Relaxed surfaces of AuRh3Y2Cd2 (P-4m2)

Miller indices refer to the conventional cell with roughly a = 4.7 Å, c = 6.6 Å. A slab's termination, or an adsorbate's site, needn't be the most stable one. Unless it was free, the lattice is the bulk crystal's, which may come from another functional.

A (100) slab (3 Au, 6 Cd, 9 Rh and 6 Y atoms), relaxed in r2SCAN+rVV10 with the first 8 atoms held:
24
Lattice="4.6825 0 0 0 6.6811 0 0 0 27.0063" pbc="T T F"
Au 0 0 12.333
Y 2.341 1.73 12.333
Rh 0 3.341 12.333
Cd 2.341 4.974 12.333
Rh 2.341 0 14.674
Cd 0 1.707 14.674
Rh 2.341 3.341 14.674
Y 0 4.951 14.674
Cd 2.341 4.938 7.611
Au 0 6.505 7.575
Y 2.341 1.699 7.681
Rh 0 3.452 7.843
Rh 2.341 0.032 9.988
Cd 0 1.668 9.957
Rh 2.341 3.282 9.98
Y 0 4.955 10.009
Y 2.341 1.712 16.949
Cd 2.341 4.949 17
Rh 0 3.394 17.089
Au 0 6.607 17.117
Rh 2.341 0.045 19.096
Rh 2.341 3.183 19.124
Cd 0 1.624 19.538
Y 0 4.898 19.506

A (112) slab (5 Au, 10 Cd, 15 Rh and 10 Y atoms), relaxed in r2SCAN+rVV10:
40
Lattice="6.6221 0 0 0 9.4069 0 0 0 24.791" pbc="T T F"
Cd 1.7 2.374 7.499
Y 5.054 2.314 7.567
Au 0.182 4.775 7.577
Cd 1.671 7.205 7.632
Y 4.921 7.211 7.689
Rh 3.203 0.096 7.921
Rh 3.156 4.797 7.922
Rh 0.149 0.127 7.968
Au 3.361 2.476 9.94
Cd 4.95 0.056 10.026
Rh 6.536 2.433 9.983
Cd 4.991 4.826 9.995
Rh 3.345 7.125 10.027
Rh 6.581 7.158 10.004
Y 1.673 0.063 10.123
Y 1.609 4.837 10.1
Rh 3.374 0.083 12.395
Au 6.516 0.083 12.395
Cd 1.639 2.462 12.403
Y 4.939 2.517 12.434
Rh 3.277 4.787 12.395
Rh 6.574 4.787 12.395
Cd 1.639 7.112 12.388
Y 4.939 7.057 12.357
Y 1.673 0.104 14.668
Y 1.609 4.737 14.691
Cd 4.95 0.111 14.765
Rh 3.345 2.449 14.764
Rh 6.581 2.415 14.787
Cd 4.991 4.748 14.796
Rh 6.536 7.141 14.808
Au 3.361 7.097 14.851
Rh 0.149 0.04 16.823
Rh 3.203 0.071 16.87
Rh 3.156 4.777 16.869
Y 4.921 2.363 17.102
Cd 1.671 2.369 17.159
Au 0.182 4.799 17.214
Y 5.054 7.259 17.224
Cd 1.7 7.2 17.292

A (001) slab (4 Au, 8 Cd, 12 Rh and 8 Y atoms), relaxed in r2SCAN+rVV10:
32
Lattice="6.6221 0 0 0 6.6221 0 0 0 28.6622" pbc="T T F"
Au 0 0 7.617
Rh 3.311 0 8.08
Y 1.676 1.673 9.317
Y 4.946 4.949 9.317
Cd 5.002 1.661 9.363
Cd 1.62 4.961 9.363
Rh 3.311 3.311 10.95
Rh 0 0 11.012
Rh 3.311 0 10.983
Rh 0 3.311 10.965
Y 4.964 1.641 12.6
Cd 1.65 1.665 12.607
Y 1.658 4.981 12.6
Cd 4.972 4.957 12.607
Au 0 0 14.346
Rh 3.311 0 14.302
Au 3.311 3.311 14.316
Rh 0 3.311 14.36
Cd 4.961 1.646 16.055
Y 1.653 1.67 16.063
Cd 1.661 4.976 16.055
Y 4.969 4.952 16.063
Rh 0 0 17.712
Rh 3.311 0 17.698
Rh 0 3.311 17.679
Rh 3.311 3.311 17.65
Cd 1.691 1.65 19.299
Y 4.987 1.638 19.345
Y 1.635 4.984 19.345
Cd 4.931 4.972 19.299
Rh 0 3.311 20.583
Au 3.311 3.311 21.045

A (113) slab (12 Au, 24 Cd, 36 Rh and 24 Y atoms), relaxed in r2SCAN+rVV10:
96
Lattice="6.6221 0 0 0 23.9419 0 0 0 26.3875" pbc="T T F"
Au 6.125 23.052 7.805
Rh 3.492 0.192 8.064
Cd 1.716 2.286 8.171
Y 5.039 2.343 8.242
Y 1.66 14.566 8.242
Cd 4.978 14.598 8.201
Cd 5.034 18.849 8.66
Au 3.845 21.407 8.671
Rh 3.261 4.521 8.8
Cd 1.725 6.8 8.788
Rh 0.041 16.674 8.837
Rh 0.184 4.521 8.86
Y 5.05 6.733 8.883
Rh 3.32 16.707 8.884
Y 1.832 19.178 8.878
Au 0.216 9.068 9.488
Rh 6.516 21.014 9.605
Rh 3.12 9.046 9.782
Y 4.919 11.405 9.772
Cd 1.672 11.491 9.826
Y 1.649 23.361 9.907
Cd 4.968 23.591 10.248
Rh 0 13.726 10.324
Rh 3.326 13.717 10.304
Rh 0.07 1.843 10.493
Rh 3.285 1.832 10.499
Cd 4.971 4.095 10.896
Cd 1.627 16.075 10.933
Y 4.975 16.114 10.908
Y 1.69 4.139 10.974
Au 0.02 18.539 11.148
Au 3.397 6.491 11.272
Rh 6.54 6.466 11.288
Rh 3.144 18.446 11.279
Y 4.721 20.784 11.658
Cd 4.994 8.779 11.837
Cd 1.555 20.802 11.861
Y 1.644 8.763 11.993
Rh 3.341 11.08 12.121
Rh 6.557 11.097 12.055
Rh 6.596 23.03 12.351
Rh 3.12 23.053 12.363
Y 1.631 13.276 12.622
Cd 4.964 13.349 12.641
Cd 1.613 1.371 12.793
Y 4.908 1.372 12.762
Rh 3.32 3.736 13.207
Au 6.541 3.781 13.209
Au 3.23 15.648 13.178
Rh 0.009 15.693 13.181
Y 1.597 18.057 13.625
Cd 4.924 18.057 13.595
Cd 1.653 6.079 13.746
Y 4.942 6.152 13.766
Rh 3.285 20.34 14.037
Rh 6.431 20.318 14.025
Rh 0.03 8.348 14.266
Rh 3.245 8.331 14.333
Y 4.955 10.666 14.395
Cd 4.866 22.569 14.527
Cd 1.683 10.65 14.551
Y 1.41 22.587 14.729
Rh 6.455 0.982 15.108
Au 0.085 12.938 15.116
Rh 3.229 12.962 15.099
Au 3.331 0.89 15.239
Y 5.001 15.289 15.414
Y 1.664 3.314 15.479
Cd 4.938 3.354 15.454
Cd 1.66 15.333 15.492
Rh 3.381 17.586 15.894
Rh 6.596 17.596 15.889
Rh 0.015 5.711 16.084
Rh 3.311 5.703 16.064
Cd 1.657 19.78 16.14
Y 4.96 20.01 16.48
Cd 4.984 7.938 16.562
Y 1.608 8.023 16.616
Rh 6.431 10.382 16.606
Rh 3.204 22.357 16.782
Au 3.527 10.361 16.9
Y 5.143 0.25 17.509
Rh 0.009 2.721 17.503
Y 1.739 12.696 17.505
Rh 3.495 14.908 17.528
Rh 3.352 2.754 17.551
Cd 5.036 12.629 17.6
Rh 6.572 14.907 17.587
Cd 1.723 0.579 17.728
Au 0.534 21.964 17.716
Y 4.971 4.862 18.146
Y 1.728 17.086 18.146
Cd 1.667 4.831 18.187
Cd 5.028 17.143 18.216
Rh 0.181 19.236 18.323
Au 2.814 20.319 18.583
